Relaxed structures: Pmn21 Ag3PSe4(010) on I-42d CuInSe2(101)

2 cells of Ag3PSe4(010) on 3 of CuInSe2(101), with [001] along [11-1]; the film is strained by +4.2% and −0.6% in the plane and −2.2% along its normal. The learned potential PET-MAD placed the film on the substrate, for up to three pairs of terminations. DFT then relaxed up to 6 Å on each side of the interface, with the rest of the substrate held and the rest of the film rigid, and the same atoms of each slab alone.

The interface (48 Ag, 30 Cu, 30 In, 16 P and 124 Se atoms), relaxed in r2SCAN+rVV10:
248
Lattice="-2.893 6.4874 0 -14.4651 -6.4874 0 0 0 67.2" pbc="T T F"
Se -13.08 -0.687 7.195
Se -7.294 -0.687 7.195
Se -4.401 5.8 7.195
Se -15.65 -3.128 8.363
Se -9.864 -3.128 8.363
Se -6.971 3.359 8.363
In -14.028 1.174 8.571
In -8.242 1.174 8.571
In -2.456 1.174 8.571
In -11.549 -1.331 9.137
In -5.763 -1.331 9.137
In -2.87 5.156 9.137
Se -13.145 -5.708 10.098
Se -10.252 0.78 10.098
Se -4.466 0.78 10.098
Cu -14.609 -3.773 10.42
Cu -8.823 -3.773 10.42
Cu -5.93 2.715 10.42
Se -13.173 -1.92 11.133
Se -7.387 -1.92 11.133
Se -4.494 4.567 11.133
Cu -14.447 0.029 11.761
Cu -8.661 0.029 11.761
Cu -2.875 0.029 11.761
Se -13.031 1.921 12.289
Se -7.245 1.921 12.289
Se -1.458 1.921 12.289
In -11.572 -2.544 13.084
In -5.786 -2.544 13.084
In -2.893 3.944 13.084
Se -15.737 -0.599 13.731
Se -9.951 -0.599 13.731
Se -4.165 -0.599 13.731
In -14.465 -5.142 14.378
In -11.572 1.345 14.378
In -5.786 1.345 14.378
Se -13.019 -3.12 15.182
Se -7.233 -3.12 15.182
Se -4.34 3.368 15.182
Cu -14.465 -1.253 15.673
Cu -8.679 -1.253 15.673
Cu -2.893 -1.253 15.673
Se -13.193 0.691 16.32
Se -7.407 0.691 16.32
Se -1.621 0.691 16.32
Cu -11.572 -3.852 16.968
Cu -8.679 2.635 16.968
Cu -2.893 2.635 16.968
Se -15.912 -1.986 17.459
Se -10.126 -1.986 17.459
Se -7.233 4.502 17.459
In -14.465 -6.451 18.262
In -11.572 0.037 18.262
In -5.786 0.037 18.262
Se -12.844 -4.506 18.91
Se -9.951 1.981 18.91
Se -4.165 1.981 18.91
In -14.465 -2.562 19.557
In -8.679 -2.562 19.557
In -5.786 3.926 19.557
Se -13.019 -0.54 20.361
Se -7.233 -0.54 20.361
Se -1.447 -0.54 20.361
Cu -11.572 -5.16 20.852
Cu -8.679 1.327 20.852
Cu -2.893 1.327 20.852
Se -10.3 -3.216 21.499
Se -7.407 3.271 21.499
Se -1.621 3.271 21.499
Cu -11.572 -1.272 22.147
Cu -5.786 -1.272 22.147
Cu -2.893 5.216 22.147
Se -15.912 0.595 22.638
Se -10.126 0.595 22.638
Se -4.34 0.595 22.638
In -14.465 -3.87 23.441
In -8.679 -3.87 23.441
In -5.786 2.617 23.441
Se -12.844 -1.926 24.089
Se -7.058 -1.926 24.089
Se -4.165 4.561 24.089
In -14.465 0.018 24.736
In -8.679 0.018 24.736
In -2.893 0.018 24.736
Se -10.126 -4.447 25.54
Se -7.233 2.041 25.54
Se -1.447 2.041 25.54
Cu -11.572 -2.58 26.031
Cu -5.786 -2.58 26.031
Cu -2.893 3.907 26.031
Se -16.086 -0.636 26.678
Se -10.3 -0.636 26.678
Se -4.514 -0.636 26.678
Cu -11.595 1.283 27.327
Cu -5.713 1.359 27.258
Cu -14.53 -5.224 27.381
Se -13.052 -3.344 27.775
Se -10.15 3.151 27.766
Se -4.326 3.219 27.841
In -14.537 -1.374 28.644
In -8.623 -1.286 28.573
In -2.901 -1.26 28.647
Se -7.097 0.735 29.107
Se -12.872 0.547 29.236
Se -1.332 0.733 29.395
In -11.503 -3.879 29.793
In -8.787 2.58 29.915
In -3.085 2.595 30.07
Se -4.498 -1.783 30.649
Se -9.972 -1.981 30.702
Se -16.151 -1.707 30.725
Cu -11.141 0.129 30.715
Cu -5.508 0.354 30.755
Cu -14.37 -6.027 31.304
Cu -14.528 -2.982 31.623
Se -12.807 -4.36 31.968
Cu -8.742 -3.494 32.041
Se -9.821 1.539 31.969
Se -4.584 2.01 32.072
Cu -5.892 3.916 32.279
Se -0.175 0.355 33.809
Se -10.313 -4.012 33.923
Se -3.364 -1.28 34.206
Se -7.132 -2.405 34.335
Ag -14.854 -3.619 34.401
Ag -4.202 1.199 34.657
Ag -11.875 -2.25 34.778
Ag -8.389 -0.272 34.999
Se -10.838 0.386 35.112
Se -3.035 3.584 35.094
Ag -12.446 -5.32 35.184
P -11.384 2.582 35.246
P -4.253 5.445 35.159
Se -6.623 1.506 35.744
Se -14.092 -1.535 35.783
Ag -7.872 3.852 35.941
Se -1.688 -0.062 37.148
Se -9.016 -3.203 37.289
Ag -10.109 -0.738 37.376
Ag -2.868 2.367 37.401
Se -12.731 -4.538 37.717
P -13.653 -2.499 37.776
P -6.389 0.716 37.809
Se -5.477 -1.297 38.141
Ag -16.911 -0.386 38.566
Ag -13.011 1.362 38.575
Ag -9.679 2.858 38.566
Ag -5.778 4.605 38.575
Se -15.584 -2.614 38.879
Se -12.289 -1.111 38.895
Se -8.351 0.63 38.879
Se -5.056 2.133 38.895
Se -14.451 -5.984 41.059
Se -10.523 -4.235 41.083
Se -7.218 -2.74 41.059
Se -3.291 -0.992 41.083
Ag -15.184 -3.516 41.382
Ag -11.856 -2.005 41.384
Ag -7.952 -0.272 41.382
Ag -4.624 1.239 41.384
Se -10.542 0.311 42.067
Se -3.31 3.555 42.067
P -11.463 2.343 42.172
P -4.23 5.587 42.172
Ag -15.189 0.88 42.533
Ag -7.956 4.124 42.533
Se -14.027 -1.653 42.784
Se -6.795 1.591 42.784
Se -8.955 -3.27 44.181
Se -1.723 -0.026 44.181
Ag -10.129 -0.738 44.446
Ag -2.897 2.505 44.446
P -13.634 -2.52 44.792
P -6.401 0.723 44.792
Se -12.709 -4.549 44.908
Se -5.476 -1.305 44.908
Ag -16.911 -0.386 45.576
Ag -13.011 1.362 45.585
Ag -9.679 2.858 45.576
Ag -5.778 4.605 45.585
Se -15.584 -2.614 45.889
Se -12.289 -1.111 45.906
Se -8.351 0.63 45.889
Se -5.056 2.133 45.906
Se -14.451 -5.984 48.069
Se -10.523 -4.235 48.094
Se -7.218 -2.74 48.069
Se -3.291 -0.992 48.094
Ag -15.184 -3.516 48.392
Ag -11.856 -2.005 48.394
Ag -7.952 -0.272 48.392
Ag -4.624 1.239 48.394
Se -10.542 0.311 49.077
Se -3.31 3.555 49.077
P -11.463 2.343 49.182
P -4.23 5.587 49.182
Ag -15.189 0.88 49.544
Ag -7.956 4.124 49.544
Se -14.027 -1.653 49.794
Se -6.795 1.591 49.794
Se -8.955 -3.27 51.191
Se -1.723 -0.026 51.191
Ag -10.129 -0.738 51.456
Ag -2.897 2.505 51.456
P -13.634 -2.52 51.802
P -6.401 0.723 51.802
Se -12.709 -4.549 51.918
Se -5.476 -1.305 51.918
Ag -16.911 -0.386 52.586
Ag -13.011 1.362 52.595
Ag -9.679 2.858 52.586
Ag -5.778 4.605 52.595
Se -15.584 -2.614 52.9
Se -12.289 -1.111 52.916
Se -8.351 0.63 52.9
Se -5.056 2.133 52.916
Se -14.451 -5.984 55.079
Se -10.523 -4.235 55.104
Se -7.218 -2.74 55.079
Se -3.291 -0.992 55.104
Ag -15.184 -3.516 55.403
Ag -11.856 -2.005 55.405
Ag -7.952 -0.272 55.403
Ag -4.624 1.239 55.405
Se -10.548 0.311 56.023
Se -3.315 3.554 56.023
P -11.464 2.348 56.159
P -4.231 5.591 56.159
Ag -15.141 0.819 56.7
Ag -7.908 4.063 56.7
Se -13.993 -1.726 56.861
Se -6.76 1.518 56.861
Se -8.95 -3.294 58.17
Se -1.718 -0.051 58.17
Ag -10.165 -0.584 58.48
Ag -2.933 2.66 58.48
P -13.611 -2.579 58.915
Ag -16.675 -0.643 58.945
P -6.379 0.665 58.915
Ag -13.011 0.998 58.919
Ag -9.442 2.601 58.945
Ag -5.779 4.241 58.919
Se -12.701 -4.619 59.112
Se -5.468 -1.375 59.112
Se -15.539 -2.657 60.019
Se -12.273 -1.186 60.019
Se -8.307 0.587 60.019
Se -5.04 2.057 60.019

The strained slab of Pmn21 Ag3PSe4(010) alone (48 Ag, 16 P and 64 Se atoms), relaxed in r2SCAN+rVV10:
128
Lattice="-2.893 6.4874 0 -14.4651 -6.4874 0 0 0 40.32" pbc="T T F"
Se -14.464 -6.048 7.151
Se -10.502 -4.267 7.15
Se -7.224 -2.8 7.162
Se -3.275 -1.033 7.158
Se -10.564 0.25 8.066
Se -3.323 3.493 8.067
Ag -15.216 -3.86 8.229
Ag -11.635 -2.251 8.22
Ag -7.998 -0.615 8.229
Ag -4.393 0.995 8.22
P -11.471 2.309 8.259
P -4.239 5.548 8.258
Ag -12.36 -5.433 8.662
Ag -5.113 -2.219 8.68
Se -14.051 -1.651 8.983
Se -6.814 1.586 8.98
Se -8.955 -3.333 10.311
Se -1.72 -0.091 10.31
Ag -10.097 -0.82 10.466
Ag -2.862 2.423 10.466
P -13.664 -2.513 10.986
P -6.43 0.73 10.987
Se -12.74 -4.554 11.129
Se -5.507 -1.311 11.135
Ag -16.936 -0.39 11.744
Ag -9.703 2.854 11.744
Ag -13.035 1.358 11.753
Ag -5.803 4.602 11.753
Se -15.609 -2.618 12.058
Se -12.313 -1.115 12.074
Se -8.376 0.626 12.058
Se -5.081 2.129 12.074
Se -14.475 -5.988 14.238
Se -7.243 -2.744 14.238
Se -10.548 -4.239 14.262
Se -3.315 -0.995 14.262
Ag -15.209 -3.52 14.561
Ag -11.881 -2.008 14.563
Ag -7.976 -0.276 14.561
Ag -4.648 1.235 14.563
Se -10.567 0.307 15.245
Se -3.334 3.551 15.245
P -11.487 2.339 15.35
P -4.255 5.583 15.35
Ag -15.214 0.876 15.712
Ag -7.981 4.12 15.712
Se -14.052 -1.656 15.963
Se -6.819 1.587 15.963
Se -8.98 -3.273 17.359
Se -1.747 -0.03 17.359
Ag -10.154 -0.742 17.625
Ag -2.921 2.502 17.625
P -13.658 -2.524 17.971
P -6.426 0.72 17.971
Se -12.733 -4.553 18.087
Se -5.501 -1.309 18.087
Ag -16.936 -0.39 18.755
Ag -13.035 1.358 18.764
Ag -9.703 2.854 18.755
Ag -5.803 4.602 18.764
Se -15.609 -2.618 19.068
Se -12.313 -1.115 19.084
Se -8.376 0.626 19.068
Se -5.081 2.129 19.084
Se -14.475 -5.988 21.248
Se -7.243 -2.744 21.248
Se -10.548 -4.239 21.272
Se -3.315 -0.995 21.272
Ag -15.209 -3.52 21.571
Ag -11.881 -2.008 21.573
Ag -7.976 -0.276 21.571
Ag -4.648 1.235 21.573
Se -10.567 0.307 22.256
Se -3.334 3.551 22.256
P -11.487 2.339 22.361
P -4.255 5.583 22.361
Ag -15.214 0.876 22.723
Ag -7.981 4.12 22.723
Se -14.052 -1.656 22.973
Se -6.819 1.587 22.973
Se -8.98 -3.273 24.37
Se -1.747 -0.03 24.37
Ag -10.154 -0.742 24.635
Ag -2.921 2.502 24.635
P -13.658 -2.524 24.981
P -6.426 0.72 24.981
Se -12.733 -4.553 25.097
Se -5.501 -1.309 25.097
Ag -16.936 -0.39 25.765
Ag -13.035 1.358 25.774
Ag -9.703 2.854 25.765
Ag -5.803 4.602 25.774
Se -15.609 -2.618 26.079
Se -12.313 -1.115 26.095
Se -8.376 0.626 26.079
Se -5.081 2.129 26.095
Se -14.475 -5.988 28.258
Se -10.548 -4.239 28.283
Se -7.243 -2.744 28.258
Se -3.315 -0.995 28.283
Ag -15.209 -3.52 28.581
Ag -11.881 -2.008 28.584
Ag -7.976 -0.276 28.581
Ag -4.648 1.235 28.584
Se -10.573 0.307 29.202
Se -3.34 3.551 29.202
P -11.488 2.344 29.338
P -4.256 5.588 29.338
Ag -15.165 0.815 29.878
Ag -7.933 4.059 29.878
Se -14.017 -1.729 30.04
Se -6.785 1.514 30.04
Se -8.975 -3.298 31.349
Se -1.742 -0.054 31.349
Ag -10.19 -0.588 31.659
Ag -2.957 2.656 31.659
P -13.636 -2.582 32.094
Ag -16.7 -0.647 32.124
P -6.403 0.661 32.094
Ag -13.036 0.994 32.098
Ag -9.467 2.597 32.124
Ag -5.804 4.238 32.098
Se -12.726 -4.623 32.291
Se -5.493 -1.379 32.291
Se -15.564 -2.66 33.198
Se -12.298 -1.19 33.198
Se -8.332 0.584 33.198
Se -5.065 2.054 33.198

The interface (48 Ag, 30 Cu, 30 In, 16 P and 124 Se atoms), relaxed in r2SCAN+rVV10:
248
Lattice="-2.893 6.4874 0 -14.4651 -6.4874 0 0 0 67.2" pbc="T T F"
Se -12.857 -4.429 7.056
Se -9.964 2.059 7.056
Se -4.178 2.059 7.056
Cu -14.464 -5.808 7.829
Cu -11.571 0.68 7.829
Cu -5.785 0.68 7.829
Cu -14.17 -3.112 8.424
Cu -8.384 -3.112 8.424
Cu -5.491 3.376 8.424
Se -13.161 -0.758 8.603
Se -7.375 -0.758 8.603
Se -4.482 5.729 8.603
In -11.69 -5.101 9.247
In -8.797 1.387 9.247
In -3.011 1.387 9.247
Se -15.82 -3.203 10.062
Se -10.034 -3.203 10.062
Se -7.141 3.284 10.062
In -11.594 -1.179 10.651
In -5.808 -1.179 10.651
In -2.915 5.309 10.651
Se -13.01 -5.686 11.453
Se -10.117 0.802 11.453
Se -4.331 0.802 11.453
Cu -14.465 -3.834 11.945
Cu -8.679 -3.834 11.945
Cu -5.786 2.654 11.945
Se -13.193 -1.889 12.593
Se -7.407 -1.889 12.593
Se -4.514 4.598 12.593
Cu -14.465 0.055 13.24
Cu -8.679 0.055 13.24
Cu -2.893 0.055 13.24
Se -13.019 1.922 13.731
Se -7.233 1.922 13.731
Se -1.447 1.921 13.731
In -11.572 -2.544 14.535
In -5.786 -2.544 14.535
In -2.893 3.944 14.535
Se -15.737 -0.599 15.182
Se -9.951 -0.599 15.182
Se -4.165 -0.599 15.182
In -14.465 -5.142 15.829
In -11.572 1.345 15.829
In -5.786 1.345 15.829
Se -13.019 -3.12 16.633
Se -7.233 -3.12 16.633
Se -4.34 3.368 16.633
Cu -14.465 -1.253 17.124
Cu -8.679 -1.253 17.124
Cu -2.893 -1.253 17.124
Se -13.193 0.691 17.772
Se -7.407 0.691 17.772
Se -1.621 0.691 17.772
Cu -11.572 -3.852 18.419
Cu -8.679 2.635 18.419
Cu -2.893 2.635 18.419
Se -15.912 -1.986 18.91
Se -10.126 -1.986 18.91
Se -7.233 4.502 18.91
In -14.465 -6.451 19.714
In -11.572 0.037 19.714
In -5.786 0.037 19.714
Se -12.844 -4.506 20.361
Se -9.951 1.981 20.361
Se -4.165 1.981 20.361
In -14.465 -2.562 21.008
In -8.679 -2.562 21.008
In -5.786 3.926 21.008
Se -13.019 -0.54 21.812
Se -7.233 -0.54 21.812
Se -1.447 -0.54 21.812
Cu -11.572 -5.16 22.303
Cu -8.679 1.327 22.303
Cu -2.893 1.327 22.303
Se -10.3 -3.216 22.951
Se -7.407 3.271 22.951
Se -1.621 3.271 22.951
Cu -11.572 -1.272 23.598
Cu -5.786 -1.272 23.598
Cu -2.893 5.216 23.598
Se -15.912 0.595 24.089
Se -10.126 0.595 24.089
Se -4.34 0.595 24.089
In -14.465 -3.87 24.892
In -8.679 -3.87 24.892
In -5.786 2.617 24.892
Se -12.844 -1.926 25.54
Se -7.058 -1.926 25.54
Se -4.165 4.561 25.54
In -14.465 0.018 26.187
In -8.679 0.018 26.187
In -2.893 0.018 26.187
Se -10.157 -4.437 26.973
Se -7.209 2.038 27.002
Se -1.477 2.043 27.003
Cu -11.625 -2.589 27.528
Cu -5.72 -2.535 27.479
Cu -2.955 3.9 27.548
Se -16.064 -0.659 28.131
Se -10.332 -0.623 28.071
Se -4.488 -0.58 28.17
Cu -14.654 -5.362 28.833
Cu -11.72 1.243 28.817
Cu -5.832 1.341 28.881
Se -7.37 -3.302 29.063
Se -13.16 -3.442 29.185
Se -4.407 3.256 29.388
In -8.66 -1.18 30.008
In -14.36 -1.264 30.051
In -2.893 -1.115 30.209
In -11.029 -3.855 30.538
In -8.334 2.786 30.656
Se -7.026 0.63 30.845
Se -12.639 0.469 30.87
Se -1.246 0.735 30.947
In -2.675 2.853 31.305
Se -10.044 -2.046 31.937
Se -15.973 -1.474 32.034
Se -4.624 -1.773 32.052
Se -13.185 -1.543 33.996
Se -2.923 2.897 34.115
Se -6.17 1.296 34.233
Se -9.898 0.009 34.481
Ag -7.107 3.698 34.66
Ag -3.266 5.341 34.745
Ag -14.628 0.237 35.021
Se -10.701 -3.629 35.123
Se -3.066 -0.414 35.182
Ag -11.14 2.138 35.16
P -11.345 -1.459 35.293
P -4.266 1.474 35.283
Ag -15.058 -2.747 35.417
Se -14.005 -5.507 35.932
Se -6.579 -2.463 35.872
Ag -7.693 -0.036 36.038
Se -4.53 2.446 37.282
Se -11.848 -0.747 37.354
Ag -12.961 1.744 37.447
Ag -5.716 4.883 37.501
Se -15.592 -2.037 37.917
P -16.497 0.011 37.918
P -9.232 3.224 37.931
Se -8.328 1.207 38.261
Ag -12.964 -2.619 38.697
Ag -9.632 -1.123 38.688
Ag -5.731 0.624 38.697
Ag -2.399 2.12 38.688
Se -12.242 -5.092 39.017
Se -8.304 -3.352 39.001
Se -5.009 -1.849 39.017
Se -1.072 -0.108 39.001
Se -13.369 -1.729 41.205
Se -10.064 -0.234 41.181
Se -6.137 1.515 41.205
Se -2.832 3.01 41.181
Ag -14.702 0.502 41.506
Ag -10.797 2.234 41.504
Ag -7.47 3.745 41.506
Ag -3.565 5.478 41.504
Se -10.495 -3.67 42.189
Se -3.263 -0.426 42.189
P -11.416 -1.638 42.294
P -4.183 1.605 42.294
Ag -15.142 -3.101 42.655
Ag -7.909 0.143 42.655
Se -13.98 -5.634 42.906
Se -6.748 -2.39 42.906
Se -11.801 -0.764 44.303
Se -4.569 2.48 44.303
Ag -12.975 1.768 44.568
Ag -5.743 5.012 44.568
P -16.48 -0.014 44.914
P -9.247 3.23 44.914
Se -15.555 -2.043 45.03
Se -8.322 1.201 45.03
Ag -12.964 -2.619 45.707
Ag -9.632 -1.123 45.698
Ag -5.731 0.624 45.707
Ag -2.399 2.12 45.698
Se -12.242 -5.092 46.028
Se -8.304 -3.352 46.012
Se -5.009 -1.849 46.028
Se -1.072 -0.108 46.012
Se -13.369 -1.729 48.216
Se -10.064 -0.234 48.191
Se -6.137 1.515 48.216
Se -2.832 3.01 48.191
Ag -14.702 0.502 48.516
Ag -10.797 2.234 48.514
Ag -7.47 3.745 48.516
Ag -3.565 5.478 48.514
Se -10.495 -3.67 49.199
Se -3.263 -0.426 49.199
P -11.416 -1.638 49.304
P -4.183 1.605 49.304
Ag -15.142 -3.101 49.666
Ag -7.909 0.143 49.666
Se -13.98 -5.634 49.916
Se -6.748 -2.39 49.916
Se -11.801 -0.764 51.313
Se -4.569 2.48 51.313
Ag -12.975 1.768 51.578
Ag -5.743 5.012 51.578
P -16.48 -0.014 51.925
P -9.247 3.23 51.925
Se -15.555 -2.043 52.04
Se -8.322 1.201 52.04
Ag -12.964 -2.619 52.717
Ag -9.632 -1.123 52.708
Ag -5.731 0.624 52.717
Ag -2.399 2.12 52.708
Se -12.242 -5.092 53.038
Se -8.304 -3.352 53.022
Se -5.009 -1.849 53.038
Se -1.072 -0.108 53.022
Se -13.369 -1.729 55.226
Se -10.064 -0.234 55.202
Se -6.137 1.515 55.226
Se -2.832 3.01 55.202
Ag -14.702 0.502 55.527
Ag -10.797 2.234 55.525
Ag -7.47 3.745 55.527
Ag -3.565 5.478 55.525
Se -10.501 -3.671 56.145
Se -3.268 -0.427 56.145
P -11.417 -1.634 56.281
P -4.184 1.61 56.281
Ag -15.094 -3.162 56.822
Ag -7.861 0.081 56.822
Se -13.946 -5.707 56.983
Se -6.713 -2.463 56.983
Se -11.796 -0.788 58.292
Se -4.564 2.456 58.292
Ag -13.011 1.922 58.602
Ag -5.779 5.166 58.602
Ag -12.964 -2.984 59.041
P -16.457 -0.073 59.038
Ag -5.732 0.26 59.041
P -9.225 3.171 59.038
Ag -9.395 -1.38 59.068
Ag -2.163 1.863 59.068
Se -15.547 -2.113 59.235
Se -8.314 1.131 59.235
Se -12.226 -5.168 60.141
Se -8.26 -3.394 60.141
Se -4.994 -1.924 60.141
Se -1.027 -0.15 60.141
